Relaxed structures: AuGa with In on 4 of 12 Ga sites

The cell and atoms relaxed within their starting symmetry. The learned potential PET-MAD chose the sites of any additives.

The crystal (Au12Ga8In4), relaxed in r2SCAN:
{"group": "P-1", "cell": {"a": 7.38, "b": 7.387, "c": 9.801, "alpha": 112.07, "beta": 100.97, "gamma": 104.37}, "sites": [["Au", "2i", 0.0449, 0.0437, 0.8539], ["Au", "2i", 0.0595, 0.5192, 0.3726], ["Au", "2i", 0.2883, 0.993, 0.4825], ["Au", "2i", 0.2942, 0.508, 0.9834], ["Au", "2i", 0.3491, 0.4639, 0.6537], ["Au", "2i", 0.3734, 0.9696, 0.1916], ["Ga", "2i", 0.0164, 0.163, 0.4388], ["Ga", "2i", 0.0873, 0.6576, 0.1692], ["Ga", "2i", 0.3641, 0.2039, 0.7859], ["Ga", "2i", 0.4386, 0.7027, 0.5185], ["In", "2i", 0.2523, 0.3051, 0.1776], ["In", "2i", 0.2916, 0.813, 0.866]]}
